Relaxed point defects in GeSi3O8 (P3221)

Each is one defect in a periodic cell, named by the atoms that it adds and removes. Nearby atoms may have rearranged, and its site needn't be the most stable one. Unless it was free, the lattice is the bulk crystal's, which may come from another functional.

One interstitial N atom (Ge6NO48Si18, charge -3), loosely relaxed in r2SCAN:
73
Lattice="4.9392 -8.5549 0 -4.9392 -8.5549 0 0 0 -10.9303" pbc="T T T"
Si 1.202 -14.866 -10.847
Si -1.071 -10.51 -10.797
Ge 3.748 -10.175 -10.545
O 2.759 -6.154 -10.42
O 0.597 -1.791 -10.407
O -2.253 -6.089 -10.257
O 0.395 -10.301 -10.174
O 0.199 -6.799 -10.041
O 0.335 -15.576 -9.744
O -2.023 -11.052 -9.604
O 2.725 -11.246 -9.511
O 3.571 -8.899 -9.258
Si -1.145 -6.597 -9.207
Si -3.557 -10.855 -9.109
Ge 3.562 -7.101 -9.08
Si 1.282 -10.879 -8.912
O -1.508 -8.038 -8.544
O 0.786 -3.68 -8.521
O 0.638 -12.279 -8.426
O 2.084 -7.289 -8.059
O -1.043 -5.491 -8.044
O -0.9 -14.332 -7.869
O -3.624 -9.795 -7.88
O 1.178 -9.841 -7.682
Si -0.142 -4.339 -7.363
Si -0.209 -13.047 -7.286
Ge -2.515 -8.615 -7.235
Si 1.773 -8.456 -6.99
O -1.165 -3.245 -6.737
O -1.231 -11.946 -6.625
O -3.408 -7.292 -6.558
O 3.216 -8.993 -6.287
O 0.769 -4.957 -6.212
O 0.82 -13.412 -6.054
O -1.704 -9.418 -5.93
N 0.793 -7.802 -5.842
Ge 3.714 -10.487 -5.576
Si -1.253 -10.875 -5.422
Si -3.509 -6.188 -5.389
Si 1.18 -6.298 -5.343
O 2.772 -5.887 -5.025
O 0.378 -1.687 -4.895
O 0.196 -10.733 -4.752
O -2.08 -5.879 -4.706
O -2.284 -11.342 -4.253
O 0.466 -15.296 -4.208
O 2.734 -11.074 -4.225
O 0.425 -6.062 -3.896
Ge -1.195 -15.02 -3.716
Si 1.237 -2.279 -3.656
Si 1.268 -10.911 -3.576
Si -1.096 -6.245 -3.458
O 3.112 -8.01 -3.219
O -1.421 -7.768 -2.987
O 0.486 -3.465 -2.905
O 0.873 -12.257 -2.767
O -3.474 -9.668 -2.572
O 1.224 -9.673 -2.535
O -1.181 -13.873 -2.374
O -1.325 -5.229 -2.219
Si 2.215 -8.517 -1.965
Ge -2.515 -8.449 -1.807
Si -0.184 -12.808 -1.671
Si -0.324 -4.072 -1.628
O 1.303 -7.315 -1.383
O -3.629 -7.227 -1.27
O -1.062 -11.574 -1.094
O 3.243 -9.023 -0.873
O -1.21 -2.987 -0.903
O 0.803 -4.805 -0.696
O -1.597 -9.096 -0.461
O 0.617 -13.451 -0.439
Si 1.301 -6.249 -0.15

One interstitial N atom (Ge6NO48Si18, charge -1), loosely relaxed in r2SCAN:
73
Lattice="4.9392 -8.5549 0 -4.9392 -8.5549 0 0 0 -10.9303" pbc="T T T"
Si 1.318 -14.8 -10.925
Ge 3.753 -10.554 -10.915
Si -1.14 -10.558 -10.842
O 2.749 -5.886 -10.44
O -2.125 -6.14 -10.333
O 0.434 -1.77 -10.317
O 0.32 -10.351 -10.197
O 0.342 -6.828 -9.871
O 0.383 -15.344 -9.72
O -2.143 -11.134 -9.693
O 2.743 -11.194 -9.637
Si -1.116 -6.7 -9.186
Ge 3.709 -6.516 -9.112
Si 1.288 -2.429 -9.098
Si 1.284 -10.878 -9.014
O 0.616 -3.835 -8.65
O -1.55 -8.145 -8.613
O 3.02 -8.006 -8.552
O 0.709 -12.257 -8.406
O -1.088 -5.651 -7.96
O -1.214 -13.923 -7.788
O 1.303 -9.767 -7.847
N -3.663 -10.028 -7.683
Si -0.256 -4.392 -7.383
Ge -2.562 -8.661 -7.25
Si 2.165 -8.525 -7.27
O -0.062 -1.159 -7.341
Si -0.2 -12.811 -7.19
O -3.516 -7.27 -6.759
O 1.226 -7.316 -6.746
O -1.305 -3.377 -6.715
O -1.077 -11.628 -6.539
O 0.774 -4.845 -6.208
O 0.757 -13.423 -6.038
O 2.97 -8.979 -5.958
O -1.479 -9.089 -5.917
Ge -0.956 -1.885 -5.769
Si 1.311 -6.218 -5.56
Si -3.535 -6.25 -5.515
Si -1.038 -10.537 -5.336
O 2.815 -5.97 -5.005
O -2.052 -6.043 -4.917
O 0.562 -1.726 -4.866
O 0.457 -10.401 -4.775
O 0.51 -15.391 -4.294
O 2.991 -11.029 -4.291
O 0.4 -6.701 -4.311
O -2.01 -11.052 -4.139
Ge -1.092 -15.054 -3.692
Si 1.541 -10.839 -3.652
Si -1.091 -6.54 -3.718
Si -3.546 -10.874 -3.642
O -1.561 -7.96 -3.095
O 0.813 -3.717 -3.064
O 3.331 -7.991 -2.974
O 0.966 -12.189 -2.922
O 1.467 -9.714 -2.462
O -1.109 -5.434 -2.539
O -1.061 -13.823 -2.449
O -3.603 -9.849 -2.378
Si -0.196 -4.257 -1.92
Si -0.055 -12.734 -1.796
Ge -2.6 -8.547 -1.812
Si 2.319 -8.509 -1.832
O 1.371 -7.3 -1.318
O -1.179 -3.106 -1.347
O -1.006 -11.59 -1.152
O -3.663 -7.282 -1.243
O 0.671 -4.851 -0.688
O 0.802 -13.383 -0.57
O -1.625 -9.119 -0.473
O 3.161 -9.004 -0.533
Si 1.281 -6.224 -0.105

One interstitial N atom (Ge6NO48Si18, charge +1), loosely relaxed in r2SCAN:
73
Lattice="4.9392 -8.5549 0 -4.9392 -8.5549 0 0 0 -10.9303" pbc="T T T"
Si -1.08 -10.564 -10.897
Si -3.587 -6.271 -10.916
O -2.069 -6.06 -10.4
O 2.873 -5.954 -10.44
O 0.462 -1.839 -10.441
O 0.394 -10.397 -10.28
O 0.436 -6.695 -9.861
O 0.511 -15.425 -9.653
O -2.042 -11.076 -9.662
O 2.819 -11.156 -9.595
Si -1.038 -6.535 -9.254
Si 1.359 -2.461 -9.286
Ge -1.117 -15.099 -9.091
Si 1.32 -10.874 -9.04
O -1.453 -7.998 -8.655
O 3.233 -8.068 -8.457
O 0.776 -3.675 -8.454
O 0.761 -12.234 -8.382
N -3.693 -9.643 -8.018
O -1.063 -5.483 -8.026
O 1.299 -9.717 -7.907
O -1.157 -13.928 -7.79
O 0.131 -0.901 -7.615
Si 2.211 -8.548 -7.276
Si -0.223 -4.308 -7.317
Si -0.181 -12.786 -7.19
Ge -2.383 -8.38 -7.241
O 1.314 -7.307 -6.771
O -3.489 -7.155 -6.719
O -1.246 -3.197 -6.748
O -1.107 -11.593 -6.603
O 0.712 -4.858 -6.129
O 0.741 -13.342 -5.975
O 3.022 -9.088 -5.979
O -1.506 -9.091 -5.934
Si 1.309 -6.241 -5.544
Si 1.379 -14.716 -5.423
Si -1.087 -10.559 -5.358
Ge 3.7 -10.598 -5.418
O 2.796 -5.964 -4.975
O 0.431 -1.779 -4.947
O -2.073 -5.97 -4.831
O 0.383 -10.424 -4.727
O 0.367 -6.804 -4.36
O 0.468 -15.386 -4.268
O -2.119 -11.049 -4.219
O 2.8 -11.221 -4.062
Si -1.087 -6.591 -3.695
Ge 3.785 -6.582 -3.665
Si 1.307 -2.32 -3.682
Si 1.311 -10.921 -3.499
O -1.613 -8.026 -3.166
O 3.206 -8.128 -3.095
O 0.72 -3.716 -3.127
O 0.745 -12.293 -2.877
O -3.693 -9.825 -2.448
O -1.01 -5.57 -2.45
O -1.181 -14.006 -2.328
O 1.33 -9.776 -2.349
Ge -2.629 -8.577 -1.853
Si -0.157 -4.318 -1.907
Si 2.267 -8.559 -1.847
Si -0.209 -12.873 -1.711
O 1.397 -7.309 -1.31
O -1.212 -3.235 -1.321
O -3.644 -7.302 -1.233
O -1.132 -11.683 -1.12
O 0.84 -4.796 -0.715
O 3.19 -9.042 -0.595
O 0.709 -13.438 -0.498
O -1.621 -9.154 -0.532
Ge 3.729 -10.602 -0.05
Si 1.399 -6.2 -0.131

One interstitial N atom (Ge6NO48Si18, charge +3), loosely relaxed in r2SCAN:
73
Lattice="4.9392 -8.5549 0 -4.9392 -8.5549 0 0 0 -10.9303" pbc="T T T"
Si -1.031 -10.573 -10.784
Si -3.498 -6.319 -10.822
O 0.618 -1.722 -10.652
O 2.958 -6.098 -10.461
O -1.962 -6.097 -10.445
O 0.44 -10.229 -10.245
O 0.512 -6.87 -9.774
O 2.872 -11.003 -9.551
O -2.017 -10.988 -9.547
O 0.685 -15.392 -9.341
Si -3.553 -10.764 -9.177
Si -0.963 -6.555 -9.231
Ge -1.149 -15.092 -9.012
Si 1.353 -10.735 -8.999
O 0.631 -3.514 -8.701
O -1.658 -7.9 -8.601
O 0.702 -12.096 -8.42
O 3.415 -8.102 -8.377
O -3.866 -9.551 -8.151
Ge -3.31 -7.91 -8.058
O -0.987 -5.443 -8.074
O -1.184 -13.838 -7.829
O 1.367 -9.637 -7.821
Si -0.172 -4.197 -7.453
Si -0.206 -12.694 -7.233
Si 2.345 -8.519 -7.2
O 1.505 -7.219 -6.751
O -1.243 -3.177 -6.814
O -1.194 -11.628 -6.514
O -3.705 -7.213 -6.546
O 0.925 -4.681 -6.369
O 0.757 -13.243 -6.062
O 3.17 -9.073 -5.93
O -1.609 -9.319 -5.827
Si 1.501 -6.013 -5.67
Si 1.342 -14.581 -5.417
N -1.517 -8.155 -5.353
Ge -1.187 -2.089 -5.442
Si -1.118 -10.853 -5.127
O 2.957 -5.771 -5.012
O -2.084 -5.696 -4.919
O 0.489 -1.959 -4.946
O 0.347 -10.56 -4.597
O 0.487 -6.413 -4.466
O 0.558 -15.165 -4.134
O 2.837 -11.292 -4.093
O -1.387 -8.089 -4.062
O -2.15 -11.227 -3.977
Si -0.998 -6.312 -3.924
Ge -1.124 -15.044 -3.652
Si 1.218 -2.474 -3.607
Si 1.39 -11.028 -3.431
O 3.179 -8.052 -3.199
O 0.629 -3.846 -3.016
O 0.829 -12.374 -2.746
O -3.909 -9.847 -2.498
O -1.063 -5.761 -2.426
O 1.452 -9.852 -2.328
O -1.206 -14.001 -2.243
Si 2.363 -8.591 -1.912
Si -0.209 -4.506 -1.8
Si -0.182 -12.927 -1.611
O 1.442 -7.446 -1.262
O -1.251 -3.426 -1.178
O -1.047 -11.74 -0.953
Ge -3.401 -9.193 -1.006
O -3.851 -7.521 -0.914
O 3.439 -9.08 -0.77
O 0.806 -4.982 -0.643
O -1.725 -9.259 -0.543
O 0.704 -13.564 -0.39
Ge 3.732 -10.643 -0.079
Si 1.438 -6.359 -0.081

One interstitial N atom (Ge6NO48Si18, charge -2, atomic moments summing to 0.7 μB), loosely relaxed in r2SCAN:
73
Lattice="4.9392 -8.5549 0 -4.9392 -8.5549 0 0 0 -10.9303" pbc="T T T"
Si 1.204 -14.831 -10.829
Si -1.092 -10.528 -10.809
Ge 3.767 -10.149 -10.543
O 2.755 -6.151 -10.408
O 0.604 -1.733 -10.37
O -2.239 -6.051 -10.27
O 0.381 -10.344 -10.187
O 0.202 -6.785 -10.019
O 0.354 -15.484 -9.668
O -2.032 -11.08 -9.611
O 2.737 -11.24 -9.544
O 3.596 -8.87 -9.193
Si -1.155 -6.59 -9.209
Si -3.553 -10.862 -9.099
Ge 3.577 -7.06 -9.074
Si 1.273 -10.951 -8.957
O -1.546 -8.032 -8.567
O 0.755 -3.692 -8.551
O 0.646 -12.352 -8.457
O 2.035 -7.337 -8.08
O -1.048 -5.515 -8.009
O -1.017 -14.305 -7.817
O -3.597 -9.852 -7.828
O 1.178 -9.924 -7.699
Si -0.17 -4.32 -7.384
Si -0.224 -13.046 -7.279
Ge -2.526 -8.611 -7.24
Si 1.848 -8.576 -7.089
O -1.19 -3.23 -6.753
O -1.18 -11.888 -6.616
O -3.449 -7.311 -6.558
O 3.146 -9.04 -6.187
O 0.766 -4.881 -6.201
O 0.799 -13.428 -6.052
N 0.796 -7.649 -6.116
O -1.62 -9.342 -5.945
Ge 3.734 -10.54 -5.523
Si -1.188 -10.804 -5.422
Si -3.526 -6.204 -5.39
Si 1.209 -6.193 -5.361
O 2.779 -5.89 -5.004
O 0.409 -1.712 -4.9
O 0.278 -10.614 -4.774
O -2.086 -5.892 -4.726
O 0.462 -15.314 -4.195
O -2.207 -11.263 -4.24
O 2.767 -11.125 -4.17
O 0.4 -6.255 -3.955
Ge -1.188 -15.044 -3.683
Si 1.281 -2.283 -3.65
Si 1.287 -10.924 -3.555
Si -1.131 -6.277 -3.463
O 3.067 -8.025 -3.227
O -1.497 -7.776 -2.97
O 0.568 -3.53 -2.951
O 0.809 -12.28 -2.821
O -3.524 -9.686 -2.535
O 1.255 -9.712 -2.482
O -1.211 -13.903 -2.348
O -1.281 -5.214 -2.261
Si 2.209 -8.517 -1.931
Ge -2.567 -8.464 -1.769
Si -0.213 -12.814 -1.681
Si -0.283 -4.057 -1.653
O 1.287 -7.31 -1.377
O -3.677 -7.247 -1.214
O -1.092 -11.581 -1.113
O -1.14 -2.927 -0.957
O 3.246 -8.956 -0.815
O 0.807 -4.797 -0.686
O 0.624 -13.428 -0.456
O -1.6 -9.101 -0.455
Si 1.294 -6.242 -0.142

One interstitial N atom (Ge6NO48Si18, atomic moments summing to 0.8 μB), loosely relaxed in r2SCAN:
73
Lattice="4.9392 -8.5549 0 -4.9392 -8.5549 0 0 0 -10.9303" pbc="T T T"
Si -1.087 -10.569 -10.878
Si -3.597 -6.265 -10.91
O -2.085 -6.096 -10.368
O 2.835 -5.903 -10.445
O 0.494 -1.88 -10.443
O 0.386 -10.373 -10.256
O 0.407 -6.718 -9.851
O 0.459 -15.382 -9.668
O -2.046 -11.136 -9.684
O 2.805 -11.165 -9.601
Si -1.062 -6.583 -9.21
Si 1.367 -2.435 -9.209
Ge -1.165 -15.075 -9.097
Si 1.317 -10.875 -9.031
O -1.458 -8.032 -8.604
O 3.099 -8.019 -8.523
O 0.742 -3.743 -8.524
O 0.743 -12.244 -8.399
N -3.647 -9.766 -7.955
O -1.083 -5.513 -8
O 1.306 -9.752 -7.868
O -1.179 -13.921 -7.78
O 0.072 -1.07 -7.581
Ge -2.475 -8.504 -7.258
Si 2.188 -8.531 -7.284
Si -0.222 -4.32 -7.344
Si -0.184 -12.788 -7.191
O 1.267 -7.317 -6.749
O -3.518 -7.207 -6.727
O -1.269 -3.255 -6.726
O -1.084 -11.592 -6.579
O 0.728 -4.849 -6.146
O 0.753 -13.365 -6
O 3.018 -9.028 -5.983
O -1.507 -9.075 -5.914
Ge 3.773 -10.536 -5.516
Si -3.557 -6.197 -5.463
Si 1.298 -6.233 -5.544
Si -1.079 -10.535 -5.35
O 2.795 -5.971 -4.985
O -2.07 -6.005 -4.867
O 0.472 -1.751 -4.937
O 0.394 -10.4 -4.724
O 0.479 -15.37 -4.268
O 0.375 -6.766 -4.33
O -2.095 -11.058 -4.2
O 2.855 -11.131 -4.13
Ge -1.14 -15.106 -3.672
Si -1.099 -6.581 -3.704
Si 1.325 -2.315 -3.679
Si 1.378 -10.887 -3.538
O 3.24 -8.081 -3.052
O -1.598 -8.01 -3.133
O 0.724 -3.705 -3.118
O 0.829 -12.27 -2.905
O -1.063 -5.526 -2.483
O -1.146 -13.939 -2.367
O -3.67 -9.825 -2.439
O 1.377 -9.761 -2.364
Si -0.187 -4.3 -1.917
Ge -2.622 -8.574 -1.828
Si 2.296 -8.55 -1.824
Si -0.147 -12.829 -1.746
O 1.398 -7.32 -1.285
O -1.225 -3.207 -1.327
O -1.063 -11.638 -1.153
O -3.653 -7.304 -1.224
O 0.784 -4.822 -0.729
O 3.216 -9.041 -0.577
O 0.752 -13.422 -0.531
O -1.626 -9.151 -0.504
Si 1.361 -6.2 -0.115
Ge -1.174 -2.045 -0.02

One interstitial N atom (Ge6NO48Si18, charge +2, atomic moments summing to 0.8 μB), loosely relaxed in r2SCAN:
73
Lattice="4.9392 -8.5549 0 -4.9392 -8.5549 0 0 0 -10.9303" pbc="T T T"
Si -1.027 -10.6 -10.772
Si -3.489 -6.337 -10.834
O 0.636 -1.729 -10.657
O -1.95 -6.111 -10.458
O 2.981 -6.085 -10.428
O 0.447 -10.266 -10.237
O 0.526 -6.852 -9.77
O 2.887 -11.023 -9.579
O -2.016 -11.001 -9.535
O 0.71 -15.412 -9.361
Si -3.552 -10.762 -9.172
Si -0.955 -6.55 -9.236
Ge -1.097 -15.082 -8.986
Si 1.378 -10.76 -8.996
O 0.63 -3.509 -8.687
O -1.63 -7.904 -8.606
O 0.744 -12.114 -8.393
O 3.417 -8.092 -8.38
O -3.865 -9.541 -8.159
O -1.001 -5.429 -8.09
Ge -3.26 -7.924 -8.005
O -1.145 -13.826 -7.81
O 1.398 -9.644 -7.841
Si -0.18 -4.2 -7.443
Si -0.182 -12.675 -7.185
Si 2.351 -8.515 -7.203
O 1.495 -7.228 -6.757
O -1.251 -3.173 -6.816
O -3.8 -7.085 -6.628
O -1.181 -11.601 -6.526
O 0.905 -4.707 -6.365
O 0.772 -13.196 -5.997
O 3.184 -9.071 -5.94
O -1.799 -9.322 -5.823
Si 1.461 -6.045 -5.648
Si 1.384 -14.559 -5.401
Ge -1.199 -2.093 -5.433
N -1.644 -8.073 -5.348
Si -1.165 -10.714 -5.185
O 2.936 -5.795 -5.025
O -2.064 -5.644 -4.879
O 0.473 -1.988 -4.94
O 0.318 -10.49 -4.623
O 0.476 -6.443 -4.44
O 0.562 -15.172 -4.149
O 2.798 -11.258 -4.093
O -2.126 -11.246 -4
O -1.53 -8.054 -3.931
Si -1.033 -6.435 -3.9
Ge -1.118 -15.046 -3.678
Si 1.253 -2.497 -3.627
Si 1.335 -10.984 -3.465
O 3.188 -8.052 -3.199
O 0.667 -3.868 -3.024
O 0.797 -12.335 -2.763
O -3.915 -9.889 -2.497
O -1.035 -5.789 -2.416
O -1.196 -14.015 -2.256
O 1.429 -9.831 -2.331
Si 2.367 -8.594 -1.919
Si -0.183 -4.538 -1.827
Si -0.18 -12.934 -1.629
O 1.479 -7.445 -1.234
O -1.222 -3.45 -1.195
Ge -3.37 -9.205 -1.038
O -1.055 -11.773 -0.932
O -3.828 -7.538 -0.934
O 3.448 -9.104 -0.789
O 0.838 -4.979 -0.648
O -1.707 -9.281 -0.533
O 0.726 -13.58 -0.424
Si 1.47 -6.345 -0.067
Ge -1.18 -2.111 -0.104
